Relaxed structures from a DFT study of atomic O adsorbed on Mo(110) precovered with 8.0 O per nm²

They can include metastable forms and reference structures, such as a clean host or a free molecule. Learned potentials proposed many of the starting structures, and made any amorphous part.

A slab (Mo64O10), relaxed in rev-vdW-DF2 with the first 32 atoms held:
74
Lattice="10.9074 0 0 -3.6358 10.2836 0 0 0 20" pbc="T T F"
Mo 0 0 6
Mo 2.727 0 6
Mo 5.454 0 6
Mo 8.181 0 6
Mo -0.909 2.571 6
Mo 1.818 2.571 6
Mo 4.545 2.571 6
Mo 7.272 2.571 6
Mo -1.818 5.142 6
Mo 0.909 5.142 6
Mo 3.636 5.142 6
Mo 6.363 5.142 6
Mo -2.727 7.713 6
Mo 0 7.713 6
Mo 2.727 7.713 6
Mo 5.454 7.713 6
Mo 0.909 1.285 8.226
Mo 3.636 1.285 8.226
Mo 6.363 1.285 8.226
Mo 9.089 1.285 8.226
Mo 0 3.856 8.226
Mo 2.727 3.856 8.226
Mo 5.454 3.856 8.226
Mo 8.181 3.856 8.226
Mo -0.909 6.427 8.226
Mo 1.818 6.427 8.226
Mo 4.545 6.427 8.226
Mo 7.272 6.427 8.226
Mo -1.818 8.998 8.226
Mo 0.909 8.998 8.226
Mo 3.636 8.998 8.226
Mo 6.363 8.998 8.226
Mo 7.271 2.571 10.431
Mo 0 7.713 10.413
Mo 2.729 7.717 10.415
Mo 5.454 7.713 10.427
Mo 8.178 7.709 10.415
Mo 10.903 -0.001 10.509
Mo -0.899 2.58 10.492
Mo 1.818 2.571 10.463
Mo 4.535 2.562 10.491
Mo 3.64 5.143 10.509
Mo 6.373 5.143 10.486
Mo -1.809 5.15 10.501
Mo 0.906 5.169 10.471
Mo -0.906 10.257 10.471
Mo 1.809 10.275 10.501
Mo 4.534 10.282 10.486
Mo 0.943 1.305 12.676
Mo 6.418 1.305 12.674
Mo 8.987 1.373 12.697
Mo 2.693 3.837 12.676
Mo 5.556 3.769 12.697
Mo 8.125 3.837 12.674
Mo -1.006 6.453 12.67
Mo 1.722 6.465 12.659
Mo 4.436 6.456 12.682
Mo 7.16 6.478 12.681
Mo 3.747 8.948 12.681
Mo -1.723 8.96 12.659
Mo 1.005 8.972 12.67
Mo 6.471 8.97 12.682
Mo 3.554 1.321 12.792
Mo 0.082 3.821 12.792
O 8.532 5.415 13.819
O 3.05 5.49 13.827
O 5.804 5.489 13.832
O -3.05 9.936 13.827
O 5.103 9.937 13.832
O 2.375 10.011 13.819
O -0.451 2.23 13.874
O 4.086 2.913 13.874
O 0.352 5.495 13.858
O -0.353 9.93 13.858

A slab (Mo64O10), relaxed in rev-vdW-DF2 with the first 32 atoms held:
74
Lattice="10.9074 0 0 -3.6358 10.2836 0 0 0 20" pbc="T T F"
Mo 0 0 6
Mo 2.727 0 6
Mo 5.454 0 6
Mo 8.181 0 6
Mo -0.909 2.571 6
Mo 1.818 2.571 6
Mo 4.545 2.571 6
Mo 7.272 2.571 6
Mo -1.818 5.142 6
Mo 0.909 5.142 6
Mo 3.636 5.142 6
Mo 6.363 5.142 6
Mo -2.727 7.713 6
Mo 0 7.713 6
Mo 2.727 7.713 6
Mo 5.454 7.713 6
Mo 0.909 1.285 8.226
Mo 3.636 1.285 8.226
Mo 6.363 1.285 8.226
Mo 9.089 1.285 8.226
Mo 0 3.856 8.226
Mo 2.727 3.856 8.226
Mo 5.454 3.856 8.226
Mo 8.181 3.856 8.226
Mo -0.909 6.427 8.226
Mo 1.818 6.427 8.226
Mo 4.545 6.427 8.226
Mo 7.272 6.427 8.226
Mo -1.818 8.998 8.226
Mo 0.909 8.998 8.226
Mo 3.636 8.998 8.226
Mo 6.363 8.998 8.226
Mo 2.726 0.015 10.435
Mo 1.793 2.589 10.416
Mo 4.531 2.567 10.435
Mo 7.276 2.559 10.448
Mo 0.013 7.712 10.448
Mo 5.422 7.735 10.435
Mo 8.176 0.021 10.487
Mo 10.897 0.021 10.495
Mo -0.896 2.569 10.46
Mo 0.915 5.131 10.46
Mo 3.612 5.145 10.495
Mo 6.344 5.149 10.493
Mo 9.084 5.146 10.495
Mo 2.706 7.711 10.487
Mo 8.168 7.728 10.493
Mo 1.825 10.278 10.51
Mo 3.542 1.352 12.569
Mo 0.919 1.234 12.675
Mo 6.272 1.361 12.698
Mo 0.047 3.823 12.705
Mo 2.778 3.864 12.675
Mo 5.519 3.864 12.67
Mo 8.201 3.858 12.664
Mo -0.904 6.407 12.664
Mo 4.535 6.493 12.671
Mo 7.104 6.546 12.707
Mo -1.803 8.934 12.67
Mo 3.681 8.966 12.702
Mo 6.297 8.986 12.671
Mo 0.808 9.058 12.698
Mo 8.988 1.43 12.808
Mo 1.648 6.475 12.808
O 4.833 0.439 13.82
O -1.32 4.79 13.836
O 6.879 4.834 13.842
O 4.158 4.904 13.815
O -2.264 7.328 13.842
O -3.237 9.871 13.815
O 7.677 0.352 13.862
O -0.407 2.174 13.893
O 1.451 4.8 13.892
O 2.227 8.07 13.862

A slab (Mo64O10), relaxed in rev-vdW-DF2 with the first 32 atoms held:
74
Lattice="10.9074 0 0 -3.6358 10.2836 0 0 0 20" pbc="T T F"
Mo 0 0 6
Mo 2.727 0 6
Mo 5.454 0 6
Mo 8.181 0 6
Mo -0.909 2.571 6
Mo 1.818 2.571 6
Mo 4.545 2.571 6
Mo 7.272 2.571 6
Mo -1.818 5.142 6
Mo 0.909 5.142 6
Mo 3.636 5.142 6
Mo 6.363 5.142 6
Mo -2.727 7.713 6
Mo 0 7.713 6
Mo 2.727 7.713 6
Mo 5.454 7.713 6
Mo 0.909 1.285 8.226
Mo 3.636 1.285 8.226
Mo 6.363 1.285 8.226
Mo 9.089 1.285 8.226
Mo 0 3.856 8.226
Mo 2.727 3.856 8.226
Mo 5.454 3.856 8.226
Mo 8.181 3.856 8.226
Mo -0.909 6.427 8.226
Mo 1.818 6.427 8.226
Mo 4.545 6.427 8.226
Mo 7.272 6.427 8.226
Mo -1.818 8.998 8.226
Mo 0.909 8.998 8.226
Mo 3.636 8.998 8.226
Mo 6.363 8.998 8.226
Mo 10.882 0.031 10.443
Mo 0.902 5.147 10.441
Mo -1.821 5.154 10.429
Mo 3.615 5.152 10.44
Mo 2.709 0.019 10.495
Mo 5.455 0 10.45
Mo 1.79 2.587 10.479
Mo 4.52 2.597 10.457
Mo 7.286 2.561 10.502
Mo 9.991 2.572 10.476
Mo 6.358 5.135 10.456
Mo -0.017 7.719 10.508
Mo 2.729 7.698 10.479
Mo 5.435 7.723 10.482
Mo 8.158 7.724 10.492
Mo 4.509 10.278 10.48
Mo 5.412 3.86 12.592
Mo -0.081 3.973 12.62
Mo 6.335 9.046 12.635
Mo 0.816 1.336 12.694
Mo 3.595 1.26 12.666
Mo 6.276 1.331 12.683
Mo 2.692 3.899 12.72
Mo 8.11 3.951 12.693
Mo -0.858 6.433 12.705
Mo 1.811 6.439 12.658
Mo 4.574 6.423 12.718
Mo 7.36 6.413 12.694
Mo 0.891 9.041 12.668
Mo -1.97 9.124 12.73
Mo 9.081 1.187 12.752
Mo 3.481 9.015 12.796
O 2.241 2.237 13.839
O -0.645 2.417 13.813
O 6.765 2.98 13.83
O 0.512 7.403 13.846
O 6.006 7.467 13.818
O 7.638 0.341 13.886
O 4.156 4.742 13.876
O -2.214 7.42 13.858
O 3.196 7.356 13.883
O -0.466 9.938 13.858

A slab (Mo64O9), relaxed in rev-vdW-DF2 with the first 32 atoms held:
73
Lattice="10.9074 0 0 -3.6358 10.2836 0 0 0 20" pbc="T T F"
Mo 0 0 6
Mo 2.727 0 6
Mo 5.454 0 6
Mo 8.181 0 6
Mo -0.909 2.571 6
Mo 1.818 2.571 6
Mo 4.545 2.571 6
Mo 7.272 2.571 6
Mo -1.818 5.142 6
Mo 0.909 5.142 6
Mo 3.636 5.142 6
Mo 6.363 5.142 6
Mo -2.727 7.713 6
Mo 0 7.713 6
Mo 2.727 7.713 6
Mo 5.454 7.713 6
Mo 0.909 1.285 8.226
Mo 3.636 1.285 8.226
Mo 6.363 1.285 8.226
Mo 9.089 1.285 8.226
Mo 0 3.856 8.226
Mo 2.727 3.856 8.226
Mo 5.454 3.856 8.226
Mo 8.181 3.856 8.226
Mo -0.909 6.427 8.226
Mo 1.818 6.427 8.226
Mo 4.545 6.427 8.226
Mo 7.272 6.427 8.226
Mo -1.818 8.998 8.226
Mo 0.909 8.998 8.226
Mo 3.636 8.998 8.226
Mo 6.363 8.998 8.226
Mo 7.258 2.574 10.426
Mo 0.899 5.167 10.443
Mo -2.721 7.707 10.428
Mo -0.006 7.723 10.395
Mo 2.723 7.705 10.435
Mo 5.46 7.704 10.442
Mo 1.818 2.574 10.466
Mo 4.527 2.557 10.491
Mo 9.989 2.587 10.5
Mo 3.647 5.13 10.513
Mo 6.371 5.146 10.493
Mo -1.818 5.162 10.473
Mo -0.906 10.264 10.479
Mo 1.807 10.276 10.496
Mo 4.534 10.277 10.491
Mo 7.266 10.28 10.518
Mo -0.937 6.442 12.642
Mo 1.713 6.486 12.578
Mo 0.921 1.304 12.69
Mo 6.384 1.304 12.669
Mo 8.957 1.376 12.707
Mo 0.018 3.791 12.682
Mo 5.509 3.755 12.696
Mo 8.084 3.821 12.669
Mo 2.607 3.942 12.714
Mo 4.477 6.479 12.689
Mo 7.199 6.47 12.701
Mo -1.713 8.956 12.664
Mo 1.006 8.988 12.673
Mo 3.764 8.979 12.682
Mo 6.486 8.962 12.699
Mo 3.504 1.35 12.824
O 8.741 5.319 13.803
O 5.832 5.485 13.833
O 3.024 5.593 13.829
O -3.033 9.94 13.839
O 2.381 10.009 13.826
O -0.45 2.241 13.87
O 4 2.966 13.875
O -0.347 9.944 13.861
O 5.128 9.941 13.852
